Relaxed structures from a DFT study of Hg on Zn's site at the intrinsic stacking fault on (111) in ZnTe (F-43m)

They can include metastable forms and reference structures, such as a clean host or a free molecule. Learned potentials proposed many of the starting structures, and made any amorphous part.

A guest at one site (HgTe96Zn95), relaxed in r2SCAN:
192
Lattice="12.9704 -7.4884 0 0 14.9769 0 0 0 28.2747" pbc="T T T"
Te 6.484 -3.744 2.631
Te 10.809 -3.743 2.631
Te 4.323 0 2.631
Te 8.646 0 2.634
Te 2.161 3.745 2.631
Te 6.485 3.745 2.631
Te 10.808 3.744 2.631
Te -0.001 7.488 2.631
Te 4.323 7.489 2.634
Te 8.646 7.488 2.631
Te 2.162 11.233 2.632
Te -0.001 0 2.789
Zn 8.647 -4.992 3.514
Zn 6.485 -1.248 3.516
Zn 10.808 -1.248 3.516
Zn 4.324 2.497 3.514
Zn 8.647 2.497 3.516
Zn 2.161 6.241 3.516
Zn 6.485 6.241 3.516
Zn 0 9.984 3.514
Zn 4.323 9.985 3.516
Zn 2.185 -1.261 3.551
Zn 0 2.523 3.55
Zn 10.785 6.227 3.55
Te 8.648 -4.992 6.161
Te 2.175 -1.255 6.192
Te 6.487 -1.25 6.164
Te 10.809 -1.245 6.163
Te 0 2.511 6.192
Te 4.323 2.496 6.161
Te 8.644 2.496 6.164
Te 2.161 6.243 6.164
Te 6.484 6.239 6.164
Te 10.796 6.233 6.192
Te 0 9.986 6.161
Te 4.326 9.984 6.164
Zn 8.649 -2.496 7.044
Zn 6.484 1.247 7.044
Zn 10.808 1.251 7.044
Zn 4.321 4.992 7.044
Zn 2.163 8.739 7.044
Zn 6.487 8.735 7.044
Zn 10.807 -6.239 7.052
Zn 4.336 -2.503 7.061
Zn 2.164 1.25 7.052
Zn 0 5.007 7.061
Zn 8.635 4.986 7.061
Zn 0 12.479 7.052
Te 10.808 -6.239 9.697
Te 4.329 -2.499 9.703
Te 8.648 -2.496 9.691
Te 2.163 1.249 9.697
Te 6.485 1.248 9.691
Te 10.809 1.249 9.691
Te 0.001 4.999 9.703
Te 4.323 4.993 9.691
Te 8.642 4.99 9.703
Te 2.163 8.738 9.691
Te 6.487 8.736 9.691
Te 0 12.48 9.697
Zn 6.491 -3.747 10.584
Zn 10.809 -3.742 10.581
Zn 0.001 0.001 10.58
Zn 4.325 0 10.581
Zn 8.648 0 10.577
Zn 2.163 3.746 10.581
Zn 6.48 3.742 10.584
Zn 10.808 3.744 10.581
Zn 0.001 7.495 10.584
Zn 4.324 7.489 10.577
Zn 8.646 7.489 10.581
Zn 2.163 11.232 10.581
Te 6.488 -3.745 13.238
Te 10.809 -3.744 13.236
Te 0.001 0 13.236
Te 4.325 0.001 13.236
Te 8.648 0 13.233
Te 2.163 3.745 13.236
Te 6.484 3.744 13.238
Te 10.81 3.744 13.236
Te 0.001 7.491 13.238
Te 4.324 7.489 13.233
Te 8.647 7.489 13.236
Te 2.162 11.232 13.236
Zn 10.809 -6.24 14.126
Zn 4.324 -2.496 14.123
Zn 8.648 -2.494 14.127
Zn 2.162 1.248 14.126
Zn 6.486 1.247 14.127
Zn 10.808 1.248 14.127
Zn 0 4.993 14.123
Zn 4.323 4.994 14.127
Zn 8.647 4.993 14.123
Zn 2.164 8.737 14.127
Zn 6.485 8.736 14.127
Zn 0.001 12.481 14.126
Te 10.81 -6.24 16.78
Te 4.322 -2.494 16.776
Te 8.647 -2.495 16.781
Te 2.162 1.249 16.78
Te 6.486 1.249 16.781
Te 10.809 1.248 16.781
Te 0.001 4.991 16.775
Te 4.324 4.994 16.781
Te 8.649 4.994 16.776
Te 2.163 8.737 16.781
Te 6.485 8.737 16.781
Te 0.001 12.482 16.78
Zn 6.483 -3.742 17.66
Zn 10.81 -3.743 17.664
Zn 0.001 0.001 17.666
Zn 4.324 0 17.664
Zn 8.648 0.001 17.668
Zn 2.162 3.745 17.664
Zn 6.489 3.747 17.66
Zn 10.809 3.745 17.664
Zn 0.001 7.485 17.66
Zn 4.324 7.489 17.668
Zn 8.648 7.489 17.664
Zn 2.163 11.234 17.664
Te 6.476 -3.739 20.303
Te 10.808 -3.745 20.308
Te 0 0.001 20.311
Te 4.322 0.002 20.308
Te 8.647 0.001 20.313
Te 2.162 3.744 20.308
Te 6.494 3.75 20.303
Te 10.81 3.745 20.308
Te 0 7.479 20.303
Te 4.323 7.489 20.313
Te 8.648 7.49 20.308
Te 2.16 11.234 20.308
Zn 8.637 -4.986 21.174
Zn 10.808 -1.251 21.192
Zn 2.162 -1.247 21.193
Zn 6.483 -1.245 21.192
Zn 0 2.497 21.192
Zn 4.333 2.502 21.175
Zn 8.65 2.498 21.192
Zn 2.163 6.238 21.192
Zn 6.487 6.243 21.192
Zn 10.808 6.241 21.193
Zn 0 9.974 21.175
Zn 4.32 9.986 21.192
Te 8.627 -4.98 23.816
Te 10.807 -1.253 23.839
Te 2.16 -1.247 23.839
Te 6.48 -1.244 23.839
Te -0.001 2.496 23.839
Te 4.342 2.508 23.817
Te 8.652 2.499 23.839
Te 2.162 6.235 23.839
Te 6.489 6.245 23.839
Te 10.809 6.241 23.839
Te -0.001 9.963 23.817
Te 4.317 9.987 23.839
Zn 10.787 -6.228 24.686
Zn 4.321 -2.494 24.725
Zn 8.641 -2.492 24.721
Zn 10.808 1.242 24.721
Zn 2.182 1.26 24.688
Zn 6.49 1.252 24.721
Zn 0 4.991 24.725
Zn 4.329 4.996 24.721
Zn 8.648 4.994 24.725
Zn 2.161 8.731 24.721
Zn 6.479 8.741 24.721
Zn -0.001 12.458 24.688
Te 10.684 -6.168 27.32
Te 2.285 1.32 27.321
Te -0.001 12.338 27.321
Te 4.317 -2.493 27.373
Te 8.626 -2.481 27.369
Te 10.805 1.223 27.369
Te 6.507 1.258 27.369
Te -0.001 4.987 27.373
Te 4.343 5.008 27.369
Te 8.651 4.996 27.373
Te 2.164 8.712 27.369
Te 6.461 8.747 27.369
Zn 6.477 -3.739 28.258
Zn 10.788 -3.71 28.259
Hg -0.001 0.001 28.261
Zn 4.362 0.001 28.259
Zn 8.646 0 28.261
Zn 6.492 3.749 28.258
Zn 10.788 3.71 28.259
Zn 2.181 3.779 28.259
Zn -0.001 7.48 28.258
Zn 4.322 7.489 28.261
Zn 8.607 7.49 28.258
Zn 2.18 11.199 28.259
